Relaxed structures from a DFT study of the As vacancy at the Ga core of the 30° Shockley partial in GaAs (F-43m)

They can include metastable forms and reference structures, such as a clean host or a free molecule. Learned potentials proposed many of the starting structures, and made any amorphous part.

The defect in the perfect supercell (As287Ga288, net moment 1 μB), relaxed in r2SCAN:
575
Lattice="20.8284 -19.6372 0 20.8284 19.6372 0 0 0 16.0337" pbc="T T T"
As 23.136 -13.916 -0.001
Ga 25.45 -13.098 0.003
As 25.451 -10.644 0.006
Ga 20.829 -9.818 0.001
Ga 27.763 -9.828 0.012
As 13.887 -7.362 -0.002
As 20.833 -7.363 0.003
As 27.753 -7.377 0.016
Ga 30.061 -6.568 0.031
Ga 16.202 -6.544 0.001
Ga 23.148 -6.545 0.006
As 16.204 -4.089 0.002
As 23.161 -4.09 0.004
As 30.071 -4.121 0.011
Ga 32.404 -3.397 0.002
Ga 11.57 -3.273 -0.001
Ga 18.521 -3.271 0.004
Ga 25.482 -3.274 0.001
As 11.57 -0.818 0.001
As 18.518 -0.816 0.005
As 25.467 -0.82 0.004
Ga 13.886 0 0.003
Ga 20.834 0.001 0.005
As 27.778 2.449 0.001
As 6.938 2.452 -0.001
As 13.885 2.455 0.005
As 20.831 2.456 0.004
Ga 9.252 3.269 0.003
Ga 16.199 3.275 0.005
Ga 23.146 3.272 0.002
As 9.252 5.724 0.006
As 16.197 5.731 0.006
As 23.143 5.727 0
Ga 11.567 6.538 0.009
Ga 18.512 6.55 0.002
Ga 25.458 6.544 -0.001
As 11.564 8.993 0.017
Ga 13.873 9.81 0.007
As 13.882 12.276 0.04
Ga 35.87 -3.287 1.933
As 19.594 15.554 1.936
Ga 19.665 -16.367 1.997
As 19.668 -13.912 2
As 26.608 -13.915 2.007
Ga 15.042 -13.094 1.997
Ga 21.982 -13.094 2.003
As 15.043 -10.638 2
As 21.983 -10.639 2.006
As 28.923 -10.644 2.015
Ga 10.414 -9.818 2
Ga 17.358 -9.818 2.002
Ga 24.297 -9.821 2.011
As 10.413 -7.363 2.001
As 17.36 -7.363 2.005
As 24.296 -7.367 2.014
As 31.235 -7.375 2.026
Ga 26.609 -6.552 2.021
Ga 33.551 -6.567 2.046
Ga 12.728 -6.545 2.003
Ga 19.675 -6.544 2.008
As 5.777 -4.094 1.994
As 12.73 -4.09 2.004
As 19.681 -4.089 2.009
As 26.621 -4.098 2.015
As 33.565 -4.12 2.027
Ga 8.093 -3.274 1.999
Ga 15.047 -3.272 2.007
Ga 21.999 -3.272 2.009
Ga 28.936 -3.277 2.032
As 1.14 -0.822 1.989
As 8.095 -0.82 2.001
As 15.045 -0.817 2.008
As 21.992 -0.818 2.01
As 28.935 -0.828 2.005
As 35.86 -0.828 1.982
Ga 31.26 -0.051 1.982
Ga 3.458 -0.006 1.995
Ga 10.411 -0.002 2.005
Ga 17.36 0.001 2.009
Ga 24.308 -0.002 2.009
Ga 38.17 -0.003 1.988
As 3.463 2.449 1.999
As 31.254 2.42 1.987
As 10.411 2.453 2.007
As 17.358 2.457 2.01
As 24.304 2.453 2.007
As 38.179 2.452 1.994
Ga 5.778 3.267 2.003
Ga 12.727 3.271 2.009
Ga 19.673 3.274 2.008
Ga 26.619 3.268 2.004
Ga 33.558 3.266 1.992
As 12.727 5.725 2.013
As 19.67 5.729 2.006
As 26.616 5.724 2.003
As 33.556 5.723 1.996
Ga 8.095 6.539 2.011
Ga 15.04 6.548 2.01
Ga 21.985 6.546 2.004
Ga 28.931 6.541 2.001
As 15.037 9.005 2.014
As 21.982 9.001 2
As 28.929 8.996 2
Ga 10.407 9.81 2.023
Ga 17.347 9.835 1.993
Ga 24.297 9.818 2
As 17.336 12.293 1.979
As 24.293 12.272 1.995
Ga 19.651 13.102 1.988
Ga 26.608 13.088 1.997
Ga 21.931 16.361 1.968
As 20.824 -17.184 4.001
Ga 23.138 -16.366 4.004
As 16.199 -13.909 4.002
As 23.14 -13.912 4.008
Ga 18.513 -13.091 4.005
Ga 25.454 -13.094 4.011
As 11.572 -10.638 4.003
As 18.514 -10.636 4.007
As 25.455 -10.639 4.015
Ga 13.886 -9.818 4.004
Ga 20.829 -9.818 4.011
Ga 27.768 -9.823 4.019
As 13.887 -7.363 4.006
As 20.83 -7.363 4.014
As 27.769 -7.369 4.023
Ga 30.083 -6.555 4.03
Ga 9.253 -6.546 4.004
Ga 16.203 -6.544 4.01
Ga 23.145 -6.546 4.019
As 9.252 -4.091 4.004
As 16.208 -4.089 4.012
As 23.153 -4.091 4.018
As 30.086 -4.1 4.034
As 37.017 -4.089 3.958
Ga 4.606 -3.276 3.99
Ga 11.568 -3.273 4.008
Ga 18.526 -3.27 4.016
Ga 25.468 -3.275 4.024
Ga 32.392 -3.277 4.03
As 4.619 -0.821 4
As 11.569 -0.818 4.009
As 18.519 -0.815 4.015
As 25.466 -0.821 4.015
As 32.407 -0.827 4.005
As 39.334 -0.82 3.99
Ga 6.935 -0.004 4.004
Ga 13.885 0 4.012
Ga 20.836 0 4.016
Ga 27.782 -0.005 4.015
Ga 34.72 -0.004 3.991
Ga 41.647 -0.001 3.996
As 27.778 2.448 4.008
As 6.938 2.451 4.008
As 13.885 2.455 4.014
As 20.831 2.456 4.014
As 34.714 2.452 3.997
Ga 9.252 3.269 4.011
Ga 16.199 3.275 4.014
Ga 23.147 3.271 4.013
Ga 30.097 3.252 3.997
Ga 37.027 3.273 3.999
As 9.254 5.723 4.015
As 16.198 5.731 4.016
As 23.143 5.727 4.01
As 30.091 5.712 4
Ga 11.568 6.541 4.018
Ga 25.458 6.542 4.008
Ga 32.402 6.543 4.001
Ga 18.511 6.553 4.007
As 11.569 8.994 4.023
As 18.506 9.009 3.999
As 25.455 8.998 4.005
Ga 13.883 9.812 4.025
Ga 20.822 9.824 4
Ga 27.77 9.815 4.004
As 13.887 12.263 4.039
As 20.816 12.279 3.992
As 27.767 12.271 4.003
Ga 16.197 13.095 3.998
Ga 23.131 13.093 3.996
As 23.113 15.547 3.976
Ga 18.502 16.362 3.978
Ga 19.67 -16.363 6.005
As 19.671 -13.908 6.009
As 26.612 -13.911 6.015
Ga 15.044 -13.089 6.006
Ga 21.985 -13.09 6.012
As 15.044 -10.634 6.009
As 21.987 -10.635 6.015
As 28.928 -10.638 6.023
Ga 10.413 -9.818 6.006
Ga 17.359 -9.816 6.012
Ga 24.301 -9.818 6.019
As 10.412 -7.363 6.007
As 17.361 -7.361 6.015
As 24.304 -7.363 6.023
As 31.245 -7.367 6.032
Ga 12.728 -6.545 6.01
Ga 19.677 -6.543 6.019
Ga 26.62 -6.548 6.03
Ga 33.557 -6.547 6.037
As 5.768 -4.092 6
As 12.729 -4.09 6.011
As 19.688 -4.087 6.023
As 26.627 -4.093 6.031
As 33.563 -4.094 6.032
Ga 8.087 -3.274 6.006
Ga 15.045 -3.271 6.015
Ga 22.009 -3.272 6.031
Ga 28.938 -3.275 6.045
Ga 35.873 -3.269 5.969
As 1.152 -0.818 6
As 8.094 -0.82 6.009
As 15.044 -0.816 6.016
As 21.996 -0.817 6.021
As 28.938 -0.822 6.022
As 35.873 -0.816 5.997
Ga 3.465 -0.001 6.005
Ga 10.409 -0.002 6.013
Ga 17.359 0.004 6.019
Ga 24.313 -0.004 6.023
Ga 31.251 -0.004 6.013
Ga 38.186 0.001 5.996
As 31.249 2.45 6.01
As 3.468 2.454 6.008
As 10.411 2.453 6.016
As 17.356 2.461 6.021
As 24.307 2.452 6.018
As 38.185 2.456 6.003
Ga 5.782 3.272 6.012
Ga 12.726 3.272 6.018
Ga 19.672 3.277 6.016
Ga 26.623 3.266 6.017
Ga 33.562 3.272 6.003
As 12.726 5.726 6.022
As 19.668 5.734 6.014
As 26.618 5.721 6.012
As 33.559 5.728 6.005
Ga 8.098 6.544 6.019
Ga 15.041 6.546 6.023
Ga 21.983 6.549 6.012
Ga 28.934 6.533 6.007
As 15.042 8.998 6.027
As 21.978 9.005 6.008
As 28.93 8.992 6.007
Ga 10.413 9.816 6.026
Ga 17.355 9.821 6.009
Ga 24.294 9.82 6.007
As 17.355 12.274 6.002
As 24.29 12.275 6.003
Ga 19.668 13.094 6.001
Ga 26.606 13.09 6.005
As 19.669 15.547 5.982
Ga 21.98 16.364 5.993
Ga 20.826 -19.635 8.005
As 20.828 -17.18 8.009
Ga 23.142 -16.363 8.013
As 16.203 -13.904 8.01
As 23.144 -13.908 8.016
Ga 18.517 -13.087 8.013
Ga 25.457 -13.089 8.02
As 11.571 -10.632 8.01
As 18.518 -10.632 8.016
As 25.46 -10.635 8.023
Ga 13.886 -9.815 8.013
Ga 20.834 -9.814 8.02
Ga 27.774 -9.815 8.026
As 13.887 -7.361 8.015
As 20.837 -7.359 8.023
As 27.78 -7.361 8.033
Ga 9.253 -6.546 8.011
Ga 16.202 -6.543 8.018
Ga 23.154 -6.541 8.029
Ga 30.097 -6.547 8.039
As 9.249 -4.091 8.011
As 16.205 -4.088 8.019
As 23.18 -4.087 8.039
As 30.109 -4.093 8.047
As 37.046 -4.09 7.958
Ga 4.616 -3.275 8.01
Ga 11.567 -3.273 8.015
Ga 18.521 -3.27 8.022
As 4.622 -0.82 8.011
As 11.569 -0.818 8.017
As 18.519 -0.815 8.022
As 25.473 -0.82 8.031
As 32.414 -0.817 8.016
As 39.342 -0.814 8.001
Ga 6.937 -0.001 8.014
Ga 13.884 0.001 8.02
Ga 20.835 0.003 8.024
Ga 27.79 -0.01 8.034
Ga 34.728 0.003 8.01
As 27.782 2.446 8.024
As 6.939 2.454 8.017
As 13.884 2.456 8.023
As 20.831 2.458 8.02
As 34.718 2.459 8.006
Ga 9.254 3.272 8.02
Ga 16.197 3.281 8.027
Ga 23.147 3.273 8.02
Ga 30.096 3.261 8.022
Ga 37.031 3.278 8.007
As 9.255 5.728 8.023
As 16.194 5.738 8.032
As 23.143 5.729 8.016
As 30.091 5.719 8.015
Ga 11.569 6.548 8.025
Ga 25.459 6.544 8.015
Ga 18.511 6.551 8.02
Ga 32.401 6.551 8.007
As 11.571 9.002 8.03
As 18.507 9.005 8.018
As 25.454 9 8.011
Ga 13.884 9.824 8.03
Ga 20.823 9.822 8.015
Ga 27.771 9.814 8.01
As 13.888 12.276 8.039
As 20.818 12.277 8.011
As 27.767 12.271 8.009
Ga 16.201 13.095 8.005
Ga 23.134 13.092 8.01
As 23.128 15.547 8.006
Ga 18.522 16.369 7.988
Ga 25.509 -3.274 8.057
Ga 32.414 -3.266 8.05
Ga 19.672 -16.36 10.013
As 19.675 -13.905 10.017
As 26.614 -13.908 10.024
Ga 15.046 -13.085 10.014
Ga 21.988 -13.086 10.02
As 15.045 -10.631 10.017
As 21.993 -10.631 10.024
As 28.932 -10.633 10.03
Ga 10.414 -9.817 10.016
Ga 17.36 -9.814 10.02
Ga 24.308 -9.811 10.028
Ga 31.243 -9.807 10.032
As 10.412 -7.362 10.016
As 17.361 -7.359 10.022
As 24.316 -7.355 10.032
As 31.254 -7.354 10.044
Ga 12.727 -6.544 10.019
Ga 19.677 -6.542 10.025
Ga 26.633 -6.535 10.041
Ga 33.565 -6.523 10.041
As 5.777 -4.093 10.014
As 12.727 -4.09 10.019
As 19.682 -4.087 10.026
Ga 8.093 -3.274 10.017
Ga 15.044 -3.272 10.023
Ga 22 -3.271 10.03
Ga 35.901 -3.286 9.956
As 1.15 -0.818 10.011
As 8.096 -0.819 10.019
As 15.044 -0.817 10.024
As 21.994 -0.816 10.028
As 28.956 -0.826 10.042
As 35.871 -0.818 10.013
Ga 3.465 -0.001 10.015
Ga 10.411 0 10.022
Ga 17.359 0.002 10.026
Ga 24.31 0 10.031
Ga 31.269 -0.024 10.034
Ga 38.176 0.004 10.002
As 31.258 2.44 10.027
As 3.468 2.455 10.018
As 10.412 2.455 10.024
As 17.358 2.458 10.027
As 24.305 2.455 10.025
As 38.188 2.46 10.009
Ga 5.782 3.273 10.021
Ga 12.727 3.275 10.027
Ga 19.673 3.276 10.025
Ga 26.621 3.27 10.025
Ga 33.56 3.288 10.004
As 12.726 5.731 10.03
As 19.67 5.731 10.024
As 26.617 5.725 10.02
As 33.558 5.74 10.01
Ga 8.099 6.549 10.027
Ga 21.986 6.547 10.021
Ga 28.932 6.541 10.018
Ga 15.035 6.565 10.039
As 15.029 9.028 10.05
As 21.982 9.002 10.018
As 28.929 8.997 10.016
Ga 17.35 9.827 10.023
Ga 24.297 9.818 10.016
As 17.342 12.28 10.02
As 24.294 12.273 10.014
Ga 19.658 13.096 10.016
Ga 26.61 13.089 10.015
As 19.645 15.55 10.011
Ga 21.965 16.363 10.013
As 26.705 -4.082 10.066
As 33.593 -4.079 10.054
Ga 29.064 -3.279 10.116
As 20.824 -17.181 12.018
Ga 23.139 -16.362 12.022
As 16.206 -13.896 12.018
As 23.145 -13.906 12.025
Ga 18.519 -13.083 12.021
Ga 25.459 -13.085 12.028
As 11.572 -10.634 12.02
As 18.519 -10.63 12.024
As 25.468 -10.627 12.031
Ga 13.887 -9.816 12.022
Ga 20.833 -9.813 12.027
Ga 27.785 -9.802 12.034
As 13.887 -7.361 12.023
As 20.835 -7.359 12.029
As 27.801 -7.343 12.04
Ga 9.254 -6.546 12.021
Ga 16.202 -6.543 12.026
Ga 23.151 -6.542 12.032
Ga 30.115 -6.492 12.046
As 9.253 -4.091 12.021
As 16.204 -4.088 12.027
As 23.163 -4.088 12.032
As 36.978 -4.077 12
Ga 4.616 -3.275 12.019
Ga 11.569 -3.273 12.024
Ga 18.52 -3.27 12.03
Ga 25.484 -3.275 12.035
As 4.622 -0.82 12.02
As 11.57 -0.818 12.026
As 18.518 -0.816 12.03
As 25.471 -0.82 12.033
As 32.447 -0.834 12.041
As 39.332 -0.815 12.007
Ga 6.938 -0.001 12.023
Ga 13.885 0 12.028
Ga 20.833 0.002 12.031
Ga 27.788 -0.003 12.038
Ga 41.648 0.001 12.014
Ga 34.718 0.06 12.012
As 6.94 2.454 12.025
As 13.885 2.455 12.03
As 20.831 2.457 12.029
As 27.779 2.452 12.028
As 34.723 2.498 12.006
Ga 9.255 3.274 12.028
Ga 16.199 3.276 12.031
Ga 23.146 3.273 12.028
Ga 30.096 3.264 12.026
Ga 37.038 3.289 12.013
As 9.256 5.73 12.031
As 16.198 5.733 12.033
As 23.143 5.728 12.025
As 30.09 5.721 12.023
Ga 11.571 6.549 12.034
Ga 25.459 6.544 12.024
Ga 32.401 6.549 12.019
Ga 18.513 6.551 12.028
As 11.568 9.008 12.038
As 18.509 9.006 12.026
As 25.456 8.999 12.021
Ga 20.824 9.821 12.022
Ga 27.771 9.816 12.021
As 20.819 12.275 12.018
As 27.768 12.271 12.019
Ga 16.183 13.116 12.02
Ga 23.134 13.091 12.018
As 23.126 15.546 12.017
Ga 18.476 16.372 12.02
As 30.355 -4.051 12.122
Ga 13.866 9.861 12.063
As 13.85 12.346 12.091
Ga 32.878 -3.281 12.312
Ga 35.379 -3.286 13.753
Ga 19.658 -16.373 14.022
As 19.667 -13.915 14.025
As 26.612 -13.91 14.032
Ga 15.044 -13.088 14.024
Ga 21.982 -13.094 14.029
As 15.044 -10.633 14.026
As 21.987 -10.638 14.031
As 28.927 -10.634 14.041
Ga 10.414 -9.818 14.025
Ga 17.359 -9.815 14.028
Ga 24.302 -9.818 14.034
As 10.413 -7.363 14.025
As 17.36 -7.361 14.03
As 24.307 -7.362 14.036
Ga 12.728 -6.545 14.028
Ga 19.676 -6.543 14.033
Ga 26.622 -6.543 14.036
As 5.777 -4.093 14.023
As 12.729 -4.09 14.029
As 19.681 -4.088 14.034
As 26.653 -4.09 14.032
Ga 8.093 -3.274 14.026
Ga 15.045 -3.272 14.031
Ga 21.999 -3.272 14.035
Ga 28.984 -3.287 14.009
As 1.146 -0.82 14.018
As 8.096 -0.819 14.027
As 15.044 -0.817 14.033
As 21.992 -0.817 14.035
As 28.949 -0.828 14.035
As 35.831 -0.837 13.991
Ga 3.462 -0.003 14.023
Ga 10.411 -0.001 14.03
Ga 17.359 0.002 14.034
Ga 24.308 -0.001 14.033
Ga 31.267 -0.014 14.02
Ga 38.158 -0.025 14.008
As 31.253 2.443 14.03
As 38.169 2.44 14.016
As 3.466 2.453 14.026
As 10.412 2.454 14.032
As 17.357 2.458 14.034
As 24.305 2.454 14.032
Ga 5.781 3.272 14.029
Ga 12.727 3.272 14.034
Ga 19.672 3.275 14.033
Ga 26.62 3.27 14.031
Ga 33.56 3.279 14.02
As 12.726 5.728 14.037
As 19.67 5.73 14.031
As 26.617 5.725 14.028
As 33.558 5.733 14.024
Ga 8.098 6.546 14.035
Ga 15.039 6.55 14.036
Ga 21.986 6.547 14.03
Ga 28.932 6.541 14.026
As 15.039 9.009 14.04
As 21.982 9.002 14.026
As 28.929 8.997 14.025
Ga 10.419 9.81 14.047
Ga 17.353 9.832 14.03
Ga 24.298 9.818 14.025
As 17.338 12.284 14.023
As 24.294 12.272 14.022
Ga 19.654 13.092 14.018
Ga 26.609 13.089 14.023
As 19.639 15.546 14.011
Ga 21.96 16.363 14.019
As 31.217 -7.36 14.057
Ga 33.502 -6.498 14.135
As 36.815 -4.052 15.836
As 20.816 -17.191 16.025
Ga 23.132 -16.372 16.029
As 16.197 -13.915 16.026
Ga 18.512 -13.094 16.029
As 11.571 -10.635 16.03
As 18.515 -10.638 16.032
Ga 13.886 -9.817 16.03
Ga 9.255 -6.546 16.029
As 9.254 -4.091 16.03
Ga 4.615 -3.276 16.025
As 32.424 -0.909 15.994
As 4.621 -0.821 16.027
As 39.313 -0.827 16.012
Ga 6.936 -0.003 16.03
Ga 27.782 -0.007 16.03
Ga 34.712 -0.014 16.003
Ga 41.635 -0.011 16.019
As 34.708 2.444 16.021
Ga 30.093 3.264 16.03
Ga 37.022 3.265 16.022
As 30.089 5.721 16.031
Ga 32.401 6.548 16.029
As 18.509 9.005 16.031
As 25.456 8.999 16.029
Ga 20.824 9.822 16.029
Ga 27.771 9.815 16.029
As 20.816 12.276 16.023
As 27.769 12.271 16.028
Ga 16.174 13.145 16.012
Ga 23.132 13.089 16.024
As 23.125 15.544 16.019
Ga 18.37 16.358 15.952
